Relaxed structures: In0.1875Al0.8125As/AlAs0.75P0.25 on AlAs(110)

Each layer is strained to the substrate's lattice, and an alloy is one quasirandom cell.

Bulk In0.1875Al0.8125As, strained in its (110) plane (In0.1875Al0.8125As), relaxed in r2SCAN+rVV10:
{"group": "Pmm2", "cell": {"a": 8.012, "b": 8.189, "c": 11.33}, "sites": [["Al", "1a", 0, 0, 0.4993], ["Al", "1a", 0, 0, 0.9991], ["Al", "1c", 0.5, 0, 0.4994], ["Al", "1c", 0.5, 0, 0.9989], ["Al", "1d", 0.5, 0.5, 0.0001], ["Al", "4i", 0.2515, 0.2447, 0.2469], ["Al", "4i", 0.2524, 0.2445, 0.7513], ["As", "2e", 0.25, 0, 0.1219], ["As", "2e", 0.2514, 0, 0.6241], ["As", "2f", 0.25, 0.5, 0.6413], ["As", "2f", 0.2616, 0.5, 0.1334], ["As", "2g", 0, 0.2364, 0.8702], ["As", "2g", 0, 0.2378, 0.3684], ["As", "2h", 0.5, 0.2366, 0.3702], ["As", "2h", 0.5, 0.2488, 0.8782], ["In", "1b", 0, 0.5, 0.4982], ["In", "1b", 0, 0.5, 0.9985], ["In", "1d", 0.5, 0.5, 0.4983]]}

Bulk AlAs0.75P0.25, strained in its (110) plane (16 Al, 12 As and 4 P atoms), relaxed in r2SCAN+rVV10:
32
Lattice="8.0115 0 0 0 11.33 0 0 0 7.8964" pbc="T T T"
Al 4.013 0.029 0.938
Al 4.009 5.694 0.942
Al 8.009 5.685 0.936
As 2.01 4.266 0.965
As 6.002 4.264 0.967
As 2.012 9.906 0.962
As 6 9.907 0.963
Al 8.005 11.322 0.978
As 4.014 1.432 2.967
As 8.002 1.435 2.968
Al 2.005 2.849 2.964
Al 6.006 2.886 3.005
As 4.012 7.072 2.97
As 8.005 7.072 2.97
Al 2.009 8.492 2.967
Al 6.002 8.501 2.961
Al 0 11.313 4.944
Al 4.006 0.021 4.983
As 2.009 4.269 4.957
P 6.001 4.266 4.959
Al 7.969 5.649 4.986
Al 4.047 5.658 4.98
As 2.012 9.907 4.959
As 6 9.907 4.959
P 4.015 1.433 6.902
As 8.004 1.437 6.903
Al 2.046 2.794 6.906
Al 5.967 2.832 6.869
P 4.013 7.075 6.901
P 8.004 7.074 6.901
Al 2.003 8.411 6.902
Al 6.009 8.42 6.909

A superlattice of the two layers (58 Al, 56 As, 6 In and 8 P atoms), relaxed in r2SCAN:
128
Lattice="8.0115 0 0 0 11.33 0 0 0 32.1712" pbc="T T T"
Al 4.009 0.001 1.007
As 6.002 4.065 1.037
In 4.007 5.701 1.013
In 8.01 5.687 1.007
As 2.107 9.792 1.032
As 5.904 9.792 1.047
In 8.009 11.313 1.041
As 2.01 4.066 1.059
As 4.005 1.368 3.081
Al 2.023 2.811 3.142
Al 5.988 2.809 3.127
Al 2.019 8.53 3.134
Al 5.993 8.525 3.141
As 0 1.457 3.194
As 0.001 7.148 3.171
As 4.005 7.127 3.194
Al -0.001 0.006 5.138
Al 4.006 0.006 5.125
As 2.013 4.252 5.139
As 5.998 4.251 5.129
Al 0 5.667 5.125
Al 4.006 5.662 5.132
As 2.003 9.945 5.136
As 6.009 9.944 5.139
As 0 1.463 7.077
Al 2.022 2.81 7.136
Al 5.99 2.811 7.132
As 0 7.148 7.076
As 4.006 7.127 7.073
Al 2.015 8.525 7.136
Al 5.996 8.525 7.138
As 4.006 1.374 7.161
In 0 0.011 9.24
As 2.002 4.058 9.225
As 6.009 4.057 9.225
In 0 5.682 9.231
In 4.006 5.681 9.24
As 2.097 9.811 9.224
As 5.915 9.811 9.224
Al 4.006 11.321 9.217
As 4.006 1.369 11.273
Al 2.022 2.807 11.311
Al 5.99 2.808 11.315
Al 2.016 8.532 11.317
Al 5.996 8.531 11.315
As 0 1.459 11.408
As 4.006 7.133 11.405
As 0 7.159 11.38
Al 4.006 0.009 13.314
As 2.01 4.26 13.295
As 6.002 4.259 13.305
Al 0 5.673 13.326
As 2.002 9.938 13.324
As 6.009 9.937 13.321
Al 0 0.01 13.359
Al 4.006 5.675 13.354
As 0.001 1.435 15.346
As 4.005 1.436 15.316
Al 2.001 2.849 15.309
Al 6.011 2.847 15.323
As 0.001 7.087 15.334
As 4.005 7.096 15.347
Al 2.002 8.511 15.324
Al 6.01 8.506 15.317
Al 4.009 0.025 17.329
Al 8.008 0.02 17.34
As 2.003 4.262 17.313
As 6.009 4.26 17.334
Al 4.007 5.673 17.337
Al 8.01 5.675 17.337
As 2.003 9.931 17.328
As 6.009 9.931 17.313
As 4.015 1.441 19.345
As 8.002 1.446 19.333
Al 2.005 2.85 19.32
As 4.013 7.079 19.337
As 8.004 7.08 19.348
Al 2.007 8.494 19.322
Al 6.005 8.507 19.309
Al 6.006 2.889 19.374
As 2.01 4.275 21.315
P 6.001 4.273 21.326
Al 4.048 5.665 21.346
As 2.013 9.91 21.317
As 5.999 9.91 21.314
Al 0 11.316 21.301
Al 4.006 0.024 21.354
Al 7.969 5.654 21.358
Al 5.966 2.836 23.236
P 4.014 1.437 23.274
As 8.004 1.442 23.257
Al 2.046 2.8 23.27
P 4.013 7.084 23.261
P 8.005 7.082 23.267
Al 2.003 8.419 23.266
Al 6.008 8.427 23.271
Al 4.012 0.037 25.21
Al 8.006 0 25.228
As 2.01 4.272 25.229
As 6.001 4.27 25.231
Al 4.008 5.699 25.193
Al 8.009 5.689 25.194
As 2.011 9.914 25.227
As 6.001 9.914 25.226
As 4.013 1.446 27.24
As 8.003 1.449 27.207
Al 2.005 2.861 27.238
As 4.012 7.08 27.211
As 8.005 7.073 27.225
Al 2.009 8.495 27.231
Al 6.003 8.504 27.226
Al 6.005 2.895 27.273
As 2.015 4.274 29.248
P 5.995 4.271 29.237
Al 4.048 5.662 29.212
Al 7.968 5.654 29.244
As 2.011 9.925 29.217
As 6 9.926 29.219
Al 0 11.319 29.17
Al 4.006 0.025 29.251
As 8.004 1.474 31.078
Al 5.947 2.801 31.127
P 4.014 7.12 31.074
P 8.003 7.145 31.095
P 4.016 1.382 31.203
Al 2.065 2.762 31.179
Al 2.016 8.431 31.155
Al 5.996 8.445 31.168
